Relaxed structures from a DFT study of the Frank–Shockley partial in AlN (P63mc)

They can include metastable forms and reference structures, such as a clean host or a free molecule. Learned potentials proposed many of the starting structures, and made any amorphous part.

A clean dipole's atoms and cell (178 Al and 178 N atoms), relaxed in r2SCAN:
356
Lattice="17.2746 -18.6325 0.004 14.8827 18.6325 -0.0187 0 0 6.2138" pbc="T T T"
N 20.252 -7.532 -0.004
Al 18.428 -7.048 -0.004
Al 23.831 -6.634 -0.005
N 18.386 -5.159 -0.003
N 23.818 -4.679 -0.003
Al 14.843 -4.616 -0.004
Al 20.131 -4.493 -0.001
Al 25.576 -3.808 -0.009
N 14.789 -2.762 -0.003
N 20.022 -2.621 0.002
Al 13.022 -2.16 -0.004
Al 18.171 -2.132 -0.001
Al 23.555 -1.589 0.006
N 12.812 -0.333 -0.005
N 17.923 -0.278 0
Al 14.477 0.319 -0.004
Al 19.653 0.366 0.006
N 14.088 2.154 -0.007
N 19.248 2.195 -0.01
Al 12.197 2.589 -0.007
Al 17.471 2.804 -0.008
N 10.142 -0.333 0.801
Al 10.408 -2.103 1.433
Al 22.369 0.529 1.391
N 17.288 -17.667 1.549
N 15.602 -15.159 1.544
Al 17.443 -14.556 1.547
N 17.501 -12.636 1.548
N 12.126 -12.475 1.547
Al 15.715 -12.047 1.546
N 15.746 -10.143 1.548
N 21.155 -9.989 1.549
N 10.383 -9.721 1.545
Al 17.548 -9.552 1.548
Al 12.199 -9.345 1.548
Al 22.935 -9.265 1.549
N 17.552 -7.654 1.549
Al 21.122 -6.895 1.55
Al 26.502 -6.343 1.535
Al 12.203 -4.537 1.544
N 26.51 -4.369 1.524
Al 22.835 -4.26 1.526
Al 7.036 -3.595 1.528
Al 28.302 -3.591 1.535
N 12.181 -2.702 1.527
N 7.205 -1.617 1.535
N 28.268 -1.637 1.535
Al 26.439 -1.061 1.532
Al 5.453 -0.916 1.54
Al 11.821 0.196 1.464
N 26.628 0.948 1.532
Al 30.371 1.551 1.528
Al 9.379 1.708 1.489
Al 24.969 1.867 1.508
N 16.698 2.182 1.549
N 21.753 2.263 1.496
Al 20.003 2.822 1.533
N 9.296 3.908 1.548
Al 26.947 4.244 1.533
N 14.702 4.615 1.547
N 19.923 4.657 1.536
Al 11.023 4.782 1.546
Al 21.71 5.107 1.539
Al 16.44 5.256 1.542
N 11.021 6.737 1.542
N 21.709 6.942 1.534
Al 25.301 7.042 1.526
Al 9.203 7.125 1.542
N 16.4 7.128 1.539
Al 14.583 7.642 1.54
Al 19.937 7.634 1.536
N 9.222 9.099 1.544
N 14.587 9.543 1.539
N 19.922 9.493 1.535
Al 10.993 9.875 1.54
Al 21.74 9.891 1.541
Al 16.376 10.184 1.537
N 11.029 11.832 1.539
N 16.413 12.086 1.535
Al 14.617 12.634 1.537
Al 20.028 12.615 1.535
N 14.664 14.558 1.536
Al 16.504 15.182 1.534
Al 14.773 17.665 1.532
Al 21.132 -11.933 1.55
N 12.194 -7.482 1.55
N 22.957 -7.295 1.553
Al 15.754 -7.082 1.55
N 6.853 -6.875 1.572
Al 10.415 -6.754 1.567
N 15.716 -5.21 1.553
N 21.094 -4.981 1.551
N 10.399 -4.907 1.579
Al 17.471 -4.605 1.553
N 5.196 -4.103 1.554
N 17.367 -2.738 1.557
N 22.733 -2.328 1.562
Al 15.562 -2.155 1.557
Al 20.836 -2.002 1.563
N 1.698 -1.53 1.55
N 15.306 -0.301 1.568
N 20.618 -0.168 1.581
Al 17.03 0.329 1.564
N 5.583 1.043 1.556
Al 3.775 1.625 1.555
N 11.377 1.964 1.551
Al 14.881 2.759 1.553
N 3.819 3.562 1.55
N 25.113 3.825 1.551
Al 5.653 4.237 1.556
N 5.66 6.199 1.553
N 23.828 1.257 3.049
Al 18.26 -17.055 3.104
N 18.341 -15.133 3.102
Al 14.726 -14.545 3.099
Al 20.182 -14.503 3.103
N 14.794 -12.628 3.1
N 20.219 -12.566 3.102
Al 18.42 -12.032 3.102
Al 13.042 -11.924 3.099
N 18.452 -10.114 3.102
N 13.051 -10.029 3.101
N 23.837 -9.788 3.101
Al 14.865 -9.531 3.101
Al 20.243 -9.455 3.102
Al 9.519 -9.054 3.101
N 14.868 -7.651 3.102
N 20.252 -7.531 3.103
N 9.498 -7.203 3.102
Al 13.097 -6.982 3.102
Al 18.428 -7.05 3.103
N 25.635 -7.023 3.099
Al 23.827 -6.62 3.102
Al 7.756 -6.332 3.103
N 18.389 -5.163 3.105
N 13.065 -5.131 3.103
Al 14.833 -4.604 3.103
N 23.827 -4.586 3.105
Al 20.134 -4.497 3.106
N 7.764 -4.428 3.103
Al 9.573 -4.153 3.103
Al 25.669 -3.876 3.098
Al 4.349 -3.446 3.104
N 14.742 -2.744 3.104
N 20.018 -2.631 3.11
N 9.677 -2.234 3.102
Al 12.936 -2.167 3.103
Al 18.18 -2.126 3.106
Al 23.698 -2.079 3.106
N 25.53 -1.853 3.094
N 4.471 -1.522 3.103
Al 8.148 -1.041 3.102
Al 29.255 -1.012 3.09
Al 2.676 -0.929 3.103
N 12.598 -0.336 3.102
N 17.942 -0.271 3.107
Al 14.368 0.283 3.103
Al 19.669 0.383 3.114
N 29.401 0.93 3.082
N 2.791 1.006 3.101
N 8.461 1.007 3.101
Al 27.626 1.571 3.075
Al 6.607 1.667 3.1
N 14.067 2.128 3.1
N 19.269 2.211 3.097
Al 12.188 2.576 3.1
Al 22.508 2.655 3.088
Al 17.482 2.806 3.099
N 27.777 3.516 3.076
N 6.581 3.641 3.099
Al 8.385 4.409 3.098
N 12.033 4.431 3.098
N 22.553 4.479 3.084
N 17.323 4.663 3.095
Al 24.377 4.701 3.072
Al 13.764 5.133 3.097
Al 19.069 5.255 3.092
N 8.355 6.417 3.097
N 24.4 6.568 3.078
Al 6.553 6.876 3.098
N 13.72 7.018 3.094
N 19.05 7.103 3.089
Al 11.877 7.405 3.096
Al 22.625 7.369 3.083
Al 17.27 7.725 3.092
N 22.597 9.219 3.084
N 11.897 9.35 3.094
Al 8.33 9.626 3.096
N 17.268 9.604 3.09
Al 13.672 10.078 3.092
Al 19.072 10.152 3.088
N 13.708 12.007 3.091
N 19.104 12.046 3.087
Al 11.907 12.512 3.092
Al 17.332 12.682 3.088
N 11.924 14.467 3.091
N 17.393 14.593 3.087
Al 13.759 15.13 3.089
N 13.795 17.056 3.086
N 6.853 -6.875 4.635
Al 10.415 -6.754 4.637
N 10.399 -4.907 4.626
N 28.267 -1.637 4.648
Al 26.438 -1.061 4.649
N 15.305 -0.301 4.639
Al 17.03 0.329 4.647
N 26.628 0.948 4.616
N 5.583 1.043 4.646
Al 3.775 1.625 4.646
Al 30.371 1.551 4.637
Al 24.971 1.87 4.604
N 11.377 1.964 4.649
N 16.698 2.182 4.65
Al 14.881 2.759 4.646
N 3.819 3.562 4.647
N 25.117 3.829 4.587
N 9.296 3.907 4.649
Al 5.653 4.237 4.642
Al 26.948 4.245 4.619
N 14.702 4.615 4.646
N 19.923 4.657 4.648
Al 11.023 4.782 4.65
Al 21.71 5.107 4.631
Al 16.44 5.256 4.648
N 5.66 6.199 4.643
N 11.021 6.737 4.649
N 21.709 6.941 4.633
Al 25.301 7.042 4.631
N 16.4 7.128 4.646
Al 14.583 7.642 4.647
Al 19.937 7.634 4.641
N 9.222 9.099 4.648
N 14.587 9.543 4.646
N 19.923 9.493 4.641
Al 10.993 9.875 4.648
Al 21.74 9.891 4.628
Al 16.376 10.184 4.644
N 11.029 11.832 4.647
N 16.413 12.086 4.642
Al 14.617 12.634 4.644
Al 20.028 12.615 4.637
N 14.664 14.558 4.642
Al 16.504 15.182 4.64
Al 14.773 17.665 4.639
N 17.288 -17.667 4.659
N 15.602 -15.159 4.655
Al 17.443 -14.556 4.657
N 17.501 -12.636 4.656
N 12.127 -12.473 4.651
Al 15.715 -12.047 4.655
Al 21.132 -11.933 4.654
N 15.746 -10.143 4.655
N 21.155 -9.989 4.655
N 10.383 -9.721 4.655
Al 17.547 -9.552 4.656
Al 12.199 -9.345 4.654
Al 22.935 -9.265 4.654
N 17.552 -7.654 4.657
N 12.194 -7.483 4.654
N 22.957 -7.295 4.651
Al 15.754 -7.082 4.655
Al 21.123 -6.895 4.657
Al 26.502 -6.342 4.663
N 15.716 -5.21 4.653
N 21.095 -4.98 4.661
Al 17.47 -4.605 4.656
Al 12.203 -4.537 4.661
N 26.51 -4.369 4.672
Al 22.836 -4.258 4.684
N 5.196 -4.103 4.654
Al 7.036 -3.595 4.679
Al 28.302 -3.591 4.655
N 12.181 -2.702 4.678
N 17.367 -2.738 4.655
N 22.737 -2.321 4.654
Al 15.562 -2.155 4.651
Al 20.838 -2 4.656
N 7.205 -1.617 4.67
N 1.698 -1.53 4.658
Al 5.453 -0.916 4.665
N 20.623 -0.166 4.653
Al 11.82 0.196 4.74
Al 9.378 1.709 4.711
N 21.755 2.261 4.677
Al 20.004 2.821 4.659
Al 9.203 7.125 4.652
Al 10.408 -2.103 4.772
Al 22.367 0.536 4.904
N 10.143 -0.334 5.403
Al 18.266 -17.054 6.21
N 18.348 -15.132 6.209
Al 14.717 -14.546 6.206
Al 20.192 -14.504 6.21
N 14.791 -12.629 6.207
N 20.224 -12.566 6.209
Al 18.423 -12.033 6.209
Al 13.038 -11.924 6.206
N 18.453 -10.115 6.209
N 13.051 -10.028 6.208
N 23.833 -9.794 6.208
Al 14.865 -9.53 6.208
Al 20.243 -9.456 6.209
Al 9.522 -9.038 6.208
N 14.87 -7.65 6.209
N 9.507 -7.166 6.209
N 25.637 -7.052 6.206
Al 13.095 -6.988 6.209
Al 7.697 -6.403 6.21
N 13.069 -5.14 6.209
N 7.666 -4.556 6.21
Al 9.51 -4.398 6.209
Al 4.348 -3.453 6.211
N 9.486 -2.639 6.209
N 25.468 -1.786 6.202
N 4.465 -1.527 6.21
Al 8.338 -0.982 6.209
Al 29.256 -1.007 6.197
Al 2.674 -0.928 6.21
N 29.391 0.936 6.189
N 2.801 1.009 6.208
N 8.278 1.308 6.207
N 24.005 1.635 6.158
Al 27.61 1.576 6.182
Al 6.515 1.746 6.207
Al 22.567 2.796 6.194
N 27.756 3.522 6.183
N 6.524 3.707 6.206
Al 8.367 4.381 6.205
N 12.032 4.433 6.205
N 22.572 4.58 6.191
N 17.321 4.663 6.202
Al 24.412 4.684 6.179
Al 13.769 5.127 6.203
Al 19.068 5.259 6.199
N 8.355 6.412 6.204
N 24.424 6.561 6.185
Al 6.55 6.859 6.205
N 13.722 7.014 6.201
N 19.051 7.106 6.196
Al 11.878 7.403 6.202
Al 22.632 7.356 6.19
Al 17.269 7.726 6.198
N 22.598 9.228 6.191
N 11.898 9.348 6.201
Al 8.329 9.617 6.203
N 17.268 9.605 6.197
Al 13.673 10.078 6.199
Al 19.074 10.149 6.195
N 13.71 12.005 6.198
N 19.112 12.044 6.193
Al 11.91 12.512 6.199
Al 17.335 12.68 6.195
N 11.936 14.465 6.198
N 17.393 14.59 6.194
Al 13.762 15.131 6.196
N 13.795 17.059 6.193

The stacking fault alone (7 Al and 7 N atoms), relaxed in r2SCAN:
14
Lattice="2.6907 0 1.5535 -1.7938 17.4557 0 0 0 3.1069" pbc="T T T"
N 0 0.95 1.554
Al 0 4.045 1.554
N 0 5.942 1.554
Al 0 9.025 1.554
N 0 10.922 1.553
Al 0 14.006 1.554
N 0 15.903 1.554
Al 0.897 1.555 3.107
N 0.897 3.452 3.107
Al 0.897 6.535 3.107
N 0.897 8.432 3.107
Al 0.897 11.515 3.107
N 0.897 13.412 3.107
Al 0.897 16.496 3.107

A clean dipole's atoms and cell (180 Al and 180 N atoms, net moment 2 μB), relaxed in r2SCAN:
360
Lattice="17.1229 -18.7735 0 15.1444 18.7735 0 0 0 6.2138" pbc="T T T"
Al 18.209 -17.198 0
N 18.34 -15.272 0
Al 14.697 -14.637 0
Al 20.164 -14.625 0
N 14.804 -12.712 0
N 20.222 -12.678 0
Al 18.417 -12.116 0
Al 13.047 -11.994 0
N 18.461 -10.193 0
N 13.071 -10.097 0
N 23.804 -9.786 0
Al 14.879 -9.601 0
Al 20.238 -9.484 0
Al 9.467 -9.259 0
N 14.884 -7.713 0
N 20.264 -7.565 0
N 9.453 -7.369 0
Al 13.102 -7.092 0
Al 18.442 -7.078 0
N 25.631 -7.012 0
Al 7.661 -6.7 0
Al 23.816 -6.571 0
N 13.066 -5.225 0
N 18.396 -5.19 0
N 7.671 -4.792 0
Al 14.838 -4.662 0
Al 9.53 -4.586 0
N 23.83 -4.637 0
Al 20.157 -4.499 0
Al 4.219 -3.67 0
Al 25.604 -3.747 0
N 14.736 -2.791 0
N 9.557 -2.739 0
N 20.016 -2.638 0
Al 12.963 -2.206 0
Al 7.832 -2.113 0
Al 18.179 -2.142 0
N 25.571 -1.764 0
N 4.428 -1.684 0
Al 23.606 -1.582 0
Al 2.655 -0.996 0
Al 29.355 -0.971 0
N 12.67 -0.346 0
N 17.86 -0.286 0
Al 9.237 0.017 0
N 22.979 0.073 0
Al 14.401 0.291 0
Al 19.602 0.349 0
N 2.919 0.953 0
N 29.591 0.974 0
Al 27.797 1.646 0
N 8.653 1.744 0
Al 6.699 1.786 0
N 14.096 2.155 0
N 19.292 2.203 0
N 24.439 2.335 0
Al 12.282 2.695 0
Al 22.686 2.661 0
Al 17.529 2.792 0
N 28.006 3.605 0
N 6.667 3.782 0
Al 24.581 4.426 0
N 22.686 4.535 0
N 12.115 4.55 0
Al 8.437 4.707 0
N 17.398 4.66 0
Al 13.874 5.22 0
Al 19.173 5.219 0
N 24.6 6.515 0
N 8.455 6.63 0
Al 6.639 7.054 0
N 13.822 7.103 0
N 19.146 7.077 0
Al 22.822 7.248 0
Al 12.007 7.599 0
Al 17.372 7.701 0
N 22.791 9.168 0
N 12.018 9.511 0
N 17.365 9.582 0
Al 8.445 9.823 0
Al 19.182 10.039 0
Al 13.8 10.199 0
N 19.197 11.929 0
N 13.849 12.118 0
Al 12.05 12.679 0
Al 17.456 12.677 0
N 12.112 14.621 0
N 17.54 14.605 0
Al 13.939 15.264 0
N 14.057 17.194 0
N 15.599 -15.265 1.549
N 10.368 -9.855 1.543
Al 26.52 -0.999 1.547
Al 22.182 0.47 1.527
Al 21.849 5.059 1.546
Al 25.509 7.011 1.527
Al 21.892 9.766 1.547
N 17.236 -17.815 1.553
Al 17.426 -14.667 1.551
N 17.51 -12.74 1.553
N 12.143 -12.504 1.555
Al 15.719 -12.129 1.553
Al 21.102 -11.981 1.554
N 15.763 -10.218 1.553
N 21.144 -10.045 1.553
Al 17.557 -9.611 1.553
Al 12.19 -9.477 1.551
Al 22.908 -9.239 1.553
N 17.566 -7.709 1.553
N 12.193 -7.599 1.553
N 22.96 -7.308 1.553
N 6.731 -7.104 1.551
Al 15.769 -7.133 1.553
Al 10.407 -6.977 1.554
Al 21.134 -6.883 1.554
Al 26.483 -6.277 1.553
N 15.718 -5.253 1.553
N 10.4 -5.113 1.554
N 21.114 -4.985 1.555
Al 12.202 -4.654 1.554
Al 17.481 -4.63 1.553
N 4.99 -4.445 1.554
N 26.523 -4.321 1.552
Al 6.803 -4.197 1.555
Al 22.875 -4.179 1.568
Al 28.318 -3.551 1.552
N 12.153 -2.791 1.554
N 17.348 -2.761 1.552
N 6.905 -2.269 1.554
Al 10.395 -2.257 1.554
N 22.765 -2.299 1.598
Al 15.554 -2.184 1.553
Al 20.854 -2.011 1.56
N 1.693 -1.597 1.554
N 28.374 -1.598 1.552
Al 5.389 -1.105 1.554
N 10.107 -0.42 1.554
N 15.254 -0.318 1.551
N 20.453 -0.196 1.583
Al 11.823 0.235 1.554
Al 16.99 0.315 1.55
N 5.776 0.965 1.554
N 26.834 1.025 1.56
Al 3.899 1.595 1.554
Al 30.565 1.583 1.552
N 11.429 2.067 1.554
Al 25.232 2.072 1.563
N 16.709 2.183 1.552
N 21.829 2.278 1.566
Al 9.543 2.421 1.554
Al 14.928 2.777 1.553
Al 20.089 2.8 1.555
N 3.963 3.547 1.554
Al 5.748 4.345 1.554
N 9.413 4.278 1.554
Al 27.212 4.355 1.579
N 14.766 4.645 1.553
N 20.025 4.652 1.557
Al 11.177 5.045 1.554
Al 16.53 5.258 1.552
N 5.792 6.3 1.554
N 11.14 6.936 1.554
N 21.842 6.923 1.557
N 16.485 7.132 1.553
Al 9.312 7.348 1.553
Al 20.066 7.555 1.553
Al 14.698 7.72 1.553
N 9.344 9.276 1.552
N 20.058 9.429 1.552
N 14.697 9.618 1.554
Al 11.112 10.067 1.553
Al 16.496 10.203 1.554
N 11.169 12.001 1.553
N 16.539 12.112 1.554
Al 20.101 12.413 1.553
Al 14.757 12.732 1.553
N 14.841 14.657 1.553
Al 16.669 15.243 1.554
Al 15.03 17.796 1.554
N 25.425 4.019 1.676
Al 18.207 -17.197 3.107
N 18.336 -15.271 3.107
Al 14.72 -14.634 3.107
Al 20.163 -14.625 3.107
N 14.807 -12.708 3.107
N 20.222 -12.678 3.107
Al 18.416 -12.116 3.107
Al 13.047 -11.986 3.107
N 18.461 -10.193 3.107
N 13.069 -10.092 3.107
N 23.804 -9.784 3.107
Al 14.879 -9.6 3.107
Al 20.238 -9.484 3.107
Al 9.475 -9.278 3.107
N 14.885 -7.713 3.107
N 20.263 -7.566 3.107
N 9.459 -7.38 3.107
Al 13.102 -7.093 3.107
Al 18.441 -7.079 3.107
N 25.639 -7.02 3.107
Al 7.663 -6.714 3.107
Al 23.823 -6.585 3.107
N 13.067 -5.226 3.107
N 18.392 -5.194 3.107
N 7.671 -4.801 3.107
Al 14.839 -4.662 3.107
N 23.849 -4.666 3.107
Al 9.528 -4.586 3.107
Al 20.15 -4.502 3.107
Al 25.612 -3.764 3.107
Al 4.219 -3.669 3.107
N 14.737 -2.79 3.107
N 9.555 -2.74 3.107
N 20 -2.649 3.107
Al 12.964 -2.206 3.107
Al 7.832 -2.108 3.107
Al 18.174 -2.141 3.107
N 25.599 -1.764 3.107
N 4.427 -1.684 3.107
Al 23.698 -1.567 3.107
Al 2.654 -0.996 3.107
Al 29.357 -0.977 3.107
N 12.673 -0.345 3.107
N 17.836 -0.287 3.107
Al 9.238 0.018 3.107
Al 14.405 0.291 3.107
N 23.261 0.296 3.107
Al 19.563 0.365 3.107
N 2.918 0.953 3.107
N 29.604 0.963 3.107
N 24.19 1.578 3.107
Al 27.822 1.636 3.107
N 8.653 1.745 3.107
Al 6.699 1.787 3.107
N 14.098 2.155 3.107
N 19.278 2.215 3.107
Al 12.283 2.694 3.107
Al 22.668 2.719 3.107
Al 17.52 2.796 3.107
N 28.06 3.591 3.107
N 6.667 3.782 3.107
N 22.738 4.543 3.107
N 12.116 4.55 3.107
Al 8.437 4.707 3.107
N 17.392 4.663 3.107
Al 24.577 4.797 3.107
Al 13.875 5.219 3.107
Al 19.167 5.221 3.107
N 8.455 6.631 3.107
N 24.588 6.664 3.107
Al 6.639 7.054 3.107
N 13.822 7.102 3.107
N 19.145 7.08 3.107
Al 22.788 7.314 3.107
Al 12.007 7.599 3.107
Al 17.371 7.701 3.107
N 22.784 9.201 3.107
N 12.017 9.511 3.107
N 17.366 9.582 3.107
Al 8.448 9.82 3.107
Al 19.184 10.038 3.107
Al 13.8 10.199 3.107
N 19.198 11.928 3.107
N 13.849 12.119 3.107
Al 12.049 12.679 3.107
Al 17.456 12.676 3.107
N 12.11 14.623 3.107
N 17.54 14.605 3.107
Al 13.939 15.262 3.107
N 14.059 17.19 3.107
N 25.425 4.019 4.537
Al 22.875 -4.179 4.646
N 22.765 -2.299 4.616
N 20.453 -0.196 4.63
N 21.829 2.278 4.648
Al 27.212 4.355 4.634
N 17.236 -17.815 4.661
N 15.599 -15.265 4.664
Al 17.426 -14.667 4.663
N 17.51 -12.74 4.661
N 12.143 -12.504 4.659
Al 15.719 -12.129 4.661
Al 21.102 -11.981 4.66
N 15.763 -10.218 4.661
N 21.144 -10.045 4.66
N 10.368 -9.855 4.67
Al 17.557 -9.611 4.661
Al 12.19 -9.477 4.663
Al 22.908 -9.239 4.661
N 17.566 -7.709 4.661
N 12.193 -7.599 4.661
N 22.96 -7.308 4.661
N 6.731 -7.104 4.663
Al 15.769 -7.133 4.661
Al 10.407 -6.977 4.66
Al 21.134 -6.883 4.66
Al 26.483 -6.277 4.661
N 15.718 -5.253 4.661
N 10.4 -5.113 4.66
N 21.114 -4.985 4.659
Al 12.202 -4.654 4.66
Al 17.481 -4.63 4.661
N 4.99 -4.445 4.66
N 26.523 -4.321 4.662
Al 6.802 -4.197 4.659
Al 28.318 -3.551 4.662
N 12.153 -2.791 4.66
N 17.348 -2.761 4.662
N 6.904 -2.27 4.66
Al 10.395 -2.257 4.66
Al 15.554 -2.184 4.661
Al 20.854 -2.011 4.654
N 1.693 -1.597 4.66
N 28.374 -1.598 4.662
Al 5.389 -1.105 4.66
Al 26.52 -0.999 4.667
N 10.107 -0.42 4.66
N 15.254 -0.317 4.663
Al 11.823 0.235 4.66
Al 16.99 0.315 4.664
Al 22.182 0.47 4.686
N 5.776 0.965 4.66
N 26.834 1.025 4.654
Al 3.899 1.595 4.66
Al 30.565 1.583 4.662
N 11.43 2.067 4.66
Al 25.232 2.072 4.651
N 16.709 2.183 4.662
Al 9.543 2.421 4.661
Al 14.928 2.777 4.661
Al 20.089 2.8 4.659
N 3.963 3.547 4.66
Al 5.748 4.345 4.66
N 9.413 4.278 4.66
N 14.766 4.645 4.661
N 20.025 4.652 4.656
Al 11.177 5.045 4.66
Al 21.849 5.059 4.667
Al 16.53 5.258 4.662
N 5.792 6.3 4.66
N 11.14 6.936 4.66
N 21.842 6.923 4.656
Al 25.509 7.011 4.687
N 16.485 7.132 4.661
Al 9.312 7.348 4.661
Al 20.066 7.555 4.661
Al 14.698 7.72 4.661
N 9.344 9.276 4.662
N 20.058 9.429 4.661
N 14.697 9.618 4.66
Al 21.892 9.766 4.667
Al 11.112 10.067 4.661
Al 16.496 10.203 4.66
N 11.169 12.001 4.661
N 16.539 12.112 4.66
Al 20.101 12.413 4.661
Al 14.757 12.732 4.661
N 14.841 14.657 4.661
Al 16.669 15.243 4.66
Al 15.03 17.796 4.66
